Relaxed structures: Cmcm LaRh(010) on Fm-3m TiN(100)

5 cells of LaRh(010) on 9 of TiN(100), with [10-2] along [011]; the film is strained by +1.2% and −2.0% in the plane and +0.9% along its normal. The learned potential PET-MAD placed the film on the substrate, for up to three pairs of terminations. DFT then relaxed up to 6 Å on each side of the interface, with the rest of the substrate held and the rest of the film rigid, and the same atoms of each slab alone.

The interface (20 La, 54 N, 20 Rh and 54 Ti atoms), relaxed in r2SCAN+rVV10:
148
Lattice="8.9787 0 0 0 8.9787 0 0 0 35.84" pbc="T T F"
N 0.001 0 6.897
N 2.994 0 6.897
N 5.987 0 6.897
N 0.001 2.993 6.897
N 2.994 2.993 6.897
N 5.987 2.993 6.897
N 0.001 5.985 6.897
N 2.994 5.985 6.897
N 5.987 5.985 6.897
Ti 1.496 1.494 7.08
Ti 4.489 1.494 7.08
Ti 7.482 1.494 7.08
Ti 1.496 4.487 7.08
Ti 4.489 4.487 7.08
Ti 7.482 4.487 7.08
Ti 1.496 7.48 7.08
Ti 4.489 7.48 7.08
Ti 7.482 7.48 7.08
N 1.496 1.495 9.06
N 4.489 1.495 9.06
N 7.482 1.495 9.06
Ti 2.991 2.991 9.081
Ti 5.984 2.991 9.081
Ti 8.976 2.991 9.081
N 1.496 4.488 9.06
N 4.489 4.488 9.06
N 7.482 4.488 9.06
Ti 2.991 5.984 9.081
Ti 5.984 5.984 9.081
Ti 8.976 5.984 9.081
N 1.496 7.481 9.06
N 4.489 7.481 9.06
N 7.482 7.481 9.06
Ti 2.991 8.977 9.081
Ti 5.984 8.977 9.081
Ti 8.976 8.977 9.081
Ti 1.494 1.496 11.161
Ti 4.487 1.496 11.161
Ti 7.48 1.496 11.161
N -0.001 2.992 11.19
N 2.992 2.992 11.19
N 5.985 2.992 11.19
Ti 1.494 4.489 11.161
Ti 4.487 4.489 11.161
Ti 7.48 4.489 11.161
N -0.001 5.984 11.19
N 2.992 5.984 11.19
N 5.985 5.984 11.19
Ti 1.494 7.482 11.161
Ti 4.487 7.482 11.161
Ti 7.48 7.482 11.161
N -0.001 8.977 11.19
N 2.992 8.977 11.19
N 5.985 8.977 11.19
N 4.489 7.488 13.244
Ti 2.986 0.005 13.296
Ti 5.987 0.007 13.295
N 1.49 1.5 13.254
N 4.489 1.495 13.264
N 7.482 1.5 13.258
Ti 3.001 2.991 13.3
Ti 5.977 2.998 13.298
Ti 8.975 2.996 13.285
N 1.497 4.488 13.251
N 4.486 4.495 13.263
N 7.482 4.494 13.257
Ti 0.007 5.992 13.299
Ti 2.992 5.99 13.295
Ti 5.983 5.988 13.293
N 1.497 7.485 13.262
N 7.478 7.481 13.259
Ti 8.973 8.969 13.3
Ti 1.482 1.459 15.344
Ti 1.528 4.527 15.335
Ti 4.459 7.496 15.321
N 2.999 0.017 15.402
N 8.96 0.012 15.418
Ti 4.527 1.545 15.371
Ti 7.455 1.519 15.359
N 0.005 3.007 15.358
N 2.976 2.982 15.403
N 5.994 3.007 15.438
Ti 4.491 4.445 15.368
Ti 7.444 4.502 15.354
N 0.005 5.975 15.407
N 3.001 5.997 15.399
N 5.969 6.002 15.383
Ti 1.469 7.501 15.365
Ti 7.533 7.468 15.357
N 5.99 8.971 15.39
Ti 0.011 3.034 17.282
Ti 5.91 6.027 17.347
Ti 3.008 0.034 17.384
Ti 2.945 2.93 17.403
Ti 0.068 5.94 17.427
Ti 3.017 6.04 17.389
Ti 6.012 8.938 17.354
Ti 8.912 0.007 17.455
N 1.439 1.519 17.527
Ti 6.022 3.053 17.536
N 1.523 4.463 17.517
N 7.458 7.438 17.544
N 4.49 7.524 17.471
N 4.518 1.478 17.572
N 7.499 1.536 17.552
N 4.456 4.504 17.574
N 7.498 4.527 17.551
N 1.508 7.508 17.598
La 5.135 0.931 20.237
La 8.86 2.319 20.201
La 3.617 4.383 20.23
La 7.194 6.102 20.175
La 1.655 7.826 20.252
Rh 4.455 6.887 20.664
Rh 7.965 8.879 20.72
Rh 2.614 1.659 20.758
Rh 6.229 3.347 20.765
Rh 0.683 5.35 20.781
Rh 6.15 7.949 22.711
Rh 0.802 0.75 22.803
Rh 4.37 2.576 22.839
Rh 7.976 4.321 22.78
Rh 2.603 6.144 22.799
La 7.075 1.646 23.408
La 1.679 3.459 23.378
La 5.29 5.269 23.384
La 8.849 7.051 23.392
La 3.495 8.823 23.381
La 0.789 0.759 25.948
La 4.38 2.555 25.948
La 7.972 4.351 25.948
La 2.585 6.146 25.948
La 6.176 7.942 25.948
Rh 7.077 1.659 26.487
Rh 1.69 3.454 26.487
Rh 5.281 5.25 26.487
Rh 8.873 7.046 26.487
Rh 3.486 8.842 26.487
Rh 5.289 0.741 28.515
Rh 8.88 2.536 28.515
Rh 3.493 4.332 28.515
Rh 7.085 6.128 28.515
Rh 1.697 7.924 28.515
La 2.591 1.643 29.095
La 6.182 3.439 29.095
La 0.795 5.235 29.095
La 4.387 7.031 29.095
La 7.978 8.826 29.095

The strained slab of Cmcm LaRh(010) alone (20 La and 20 Rh atoms), relaxed in r2SCAN+rVV10:
40
Lattice="8.9787 0 0 0 8.9787 0 0 0 22.4" pbc="T T F"
La 5.291 0.821 6.675
La 8.883 2.616 6.675
La 3.495 4.412 6.675
La 7.087 6.208 6.675
La 1.699 8.004 6.675
Rh 2.598 1.717 7.324
Rh 6.189 3.513 7.324
Rh 0.802 5.309 7.324
Rh 4.394 7.104 7.324
Rh 7.985 8.9 7.324
Rh 0.799 0.825 9.291
Rh 4.391 2.621 9.291
Rh 7.982 4.416 9.291
Rh 2.595 6.212 9.291
Rh 6.186 8.008 9.291
La 7.085 1.722 9.897
La 1.698 3.518 9.897
La 5.289 5.314 9.897
La 8.88 7.109 9.897
La 3.493 8.905 9.897
La 0.799 0.823 12.446
La 4.391 2.619 12.446
La 7.982 4.415 12.446
La 2.595 6.21 12.446
La 6.187 8.006 12.446
Rh 7.088 1.722 12.984
Rh 1.7 3.518 12.984
Rh 5.292 5.314 12.984
Rh 8.883 7.11 12.984
Rh 3.496 8.905 12.984
Rh 5.3 0.805 15.012
Rh 8.891 2.6 15.012
Rh 3.504 4.396 15.012
Rh 7.095 6.192 15.012
Rh 1.708 7.987 15.012
La 2.601 1.707 15.592
La 6.193 3.503 15.592
La 0.806 5.299 15.592
La 4.397 7.094 15.592
La 7.989 8.89 15.592
